Relaxed surfaces of Ti8C3N4 (C2/m)

Miller indices refer to the conventional cell with roughly a = 8.6 Å, b = 8.6 Å, c = 6.0 Å, beta = 134.9°. A slab's termination, or an adsorbate's site, needn't be the most stable one. Unless it was free, the lattice is the bulk crystal's, which may come from another functional.

A (100) slab (9 C, 12 N and 24 Ti atoms), relaxed in r2SCAN with the first 23 atoms held:
45
Lattice="6.0264 0 0 0 8.5374 0 0 0 22.3015" pbc="T T F"
C 1.522 2.129 6.131
C 1.522 6.408 6.131
Ti 1.478 0 6.197
Ti 4.551 0 6.232
N 4.517 2.114 6.24
N 4.517 6.423 6.24
Ti 1.501 4.269 6.29
Ti 4.516 4.269 6.316
C 0.013 0 7.631
Ti 6.021 2.115 7.599
Ti 3.01 2.163 7.574
N 0.005 4.269 7.618
N 3.008 4.269 7.642
Ti 3.01 6.374 7.574
Ti 6.021 6.422 7.599
Ti 1.557 4.269 9.127
Ti 4.483 4.269 9.12
Ti 1.457 0 9.216
Ti 4.558 0 9.223
N 1.507 2.134 9.172
C 4.52 2.134 9.172
N 1.507 6.403 9.172
C 4.52 6.403 9.172
Ti 3.016 2.148 10.639
Ti 3.016 6.389 10.639
N 0.011 0 10.691
N 3.01 0 10.671
Ti 0.013 2.051 10.66
C 3.008 4.269 10.656
Ti 0.013 6.487 10.66
Ti 1.491 0 12.22
Ti 4.562 0 12.218
N 4.536 2.138 12.182
Ti 1.545 4.269 12.248
Ti 4.504 4.269 12.214
N 4.536 6.399 12.182
C 1.524 2.131 12.274
C 1.524 6.406 12.274
Ti 5.991 2.194 13.526
Ti 3.089 2.286 13.549
Ti 3.089 6.251 13.549
Ti 5.991 6.343 13.526
N 3.037 4.269 13.605
N 6.017 4.269 13.596
C 5.958 0 13.735

A (100) slab (9 C, 12 N and 24 Ti atoms), relaxed in r2SCAN with the first 22 atoms held:
45
Lattice="6.0264 0 0 0 8.5374 0 0 0 22.3015" pbc="T T F"
C 5.958 0 6.058
Ti 3.084 2.287 6.228
N 3.031 4.269 6.17
N 6.015 4.269 6.182
Ti 3.084 6.25 6.228
Ti 5.985 2.192 6.259
Ti 5.985 6.345 6.259
C 1.521 2.132 7.513
Ti 1.541 4.269 7.532
C 1.521 6.406 7.513
Ti 1.481 0 7.576
Ti 4.557 0 7.575
N 4.529 2.138 7.603
Ti 4.499 4.269 7.564
N 4.529 6.399 7.603
N 0.001 0 9.12
N 3.014 0 9.12
Ti 0.001 2.069 9.12
Ti 3.014 2.152 9.12
C 3.014 4.269 9.12
Ti 3.014 6.385 9.12
Ti 0.001 6.468 9.12
Ti 1.449 0 10.565
Ti 4.558 0 10.56
N 1.503 2.13 10.6
C 4.514 2.13 10.616
Ti 1.55 4.269 10.644
N 1.503 6.407 10.6
C 4.514 6.407 10.616
Ti 4.472 4.269 10.666
N 3 4.269 12.141
C 0.008 0 12.157
Ti 6.015 2.115 12.189
Ti 3.005 2.162 12.213
N -0.001 4.269 12.166
Ti 3.005 6.375 12.213
Ti 6.015 6.422 12.189
N 4.511 2.114 13.545
Ti 1.495 4.269 13.487
Ti 4.51 4.269 13.468
N 4.511 6.423 13.545
Ti 1.479 0 13.581
Ti 4.55 0 13.557
C 1.516 2.13 13.653
C 1.516 6.407 13.653

A (100) slab with F added as an adsorbate (9 C, 1 F, 12 N and 24 Ti atoms), relaxed in r2SCAN with the first 23 atoms held:
46
Lattice="6.0264 0 0 0 8.5374 0 0 0 22.3015" pbc="T T F"
C 1.522 2.129 6.131
C 1.522 6.408 6.131
Ti 1.478 0 6.197
Ti 4.551 0 6.232
N 4.517 2.114 6.24
N 4.517 6.423 6.24
Ti 1.501 4.269 6.29
Ti 4.516 4.269 6.316
C 0.013 0 7.631
Ti 6.021 2.115 7.599
Ti 3.01 2.163 7.574
N 0.005 4.269 7.618
N 3.008 4.269 7.642
Ti 3.01 6.374 7.574
Ti 6.021 6.422 7.599
Ti 1.557 4.269 9.127
Ti 4.483 4.269 9.12
Ti 1.457 0 9.216
Ti 4.558 0 9.223
N 1.507 2.134 9.172
C 4.52 2.134 9.172
N 1.507 6.403 9.172
C 4.52 6.403 9.172
Ti 3.013 6.39 10.629
Ti 0.02 6.484 10.641
N 0.014 0.002 10.691
N 3.013 0.001 10.665
Ti 0.023 2.055 10.676
Ti 3.004 2.145 10.663
C 3.007 4.267 10.654
Ti 1.488 0.018 12.23
N 4.535 2.133 12.226
Ti 4.508 4.27 12.197
C 1.529 6.403 12.241
N 4.537 6.398 12.175
Ti 4.572 8.531 12.201
C 1.514 2.126 12.282
Ti 1.535 4.244 12.255
Ti 3.074 6.262 13.527
Ti 6.004 6.348 13.502
Ti 5.958 2.17 13.6
Ti 3.12 2.339 13.643
N 3.031 4.302 13.583
N 6.013 4.295 13.558
C 5.992 8.482 13.682
F 4.444 2.158 15.063

A (100) slab with F added as an adsorbate (9 C, 1 F, 12 N and 24 Ti atoms), relaxed in r2SCAN with the first 22 atoms held:
46
Lattice="6.0264 0 0 0 8.5374 0 0 0 22.3015" pbc="T T F"
C 5.958 0 6.058
Ti 3.084 2.287 6.228
N 3.031 4.269 6.17
N 6.015 4.269 6.182
Ti 3.084 6.25 6.228
Ti 5.985 2.192 6.259
Ti 5.985 6.345 6.259
C 1.521 2.132 7.513
Ti 1.541 4.269 7.532
C 1.521 6.406 7.513
Ti 1.481 0 7.576
Ti 4.557 0 7.575
N 4.529 2.138 7.603
Ti 4.499 4.269 7.564
N 4.529 6.399 7.603
N 0.001 0 9.12
N 3.014 0 9.12
Ti 0.001 2.069 9.12
Ti 3.014 2.152 9.12
C 3.014 4.269 9.12
Ti 3.014 6.385 9.12
Ti 0.001 6.468 9.12
Ti 4.555 0.006 10.547
N 1.506 2.138 10.604
C 4.513 2.133 10.617
N 1.501 6.403 10.609
C 4.509 6.404 10.625
Ti 1.455 8.523 10.553
Ti 1.556 4.278 10.67
Ti 4.465 4.276 10.686
C 0.013 0.01 12.127
Ti 0.024 2.114 12.12
Ti 2.979 2.189 12.193
N 2.999 4.265 12.2
N 6.016 4.27 12.196
Ti 3.021 6.332 12.248
Ti 5.999 6.437 12.173
Ti 4.582 0.031 13.55
N 4.52 2.174 13.532
N 4.477 6.649 13.522
C 1.536 2.035 13.62
Ti 4.579 4.069 13.595
Ti 1.388 4.304 13.618
C 1.505 6.408 13.611
Ti 1.478 8.53 13.559
F 5.939 4.26 14.992
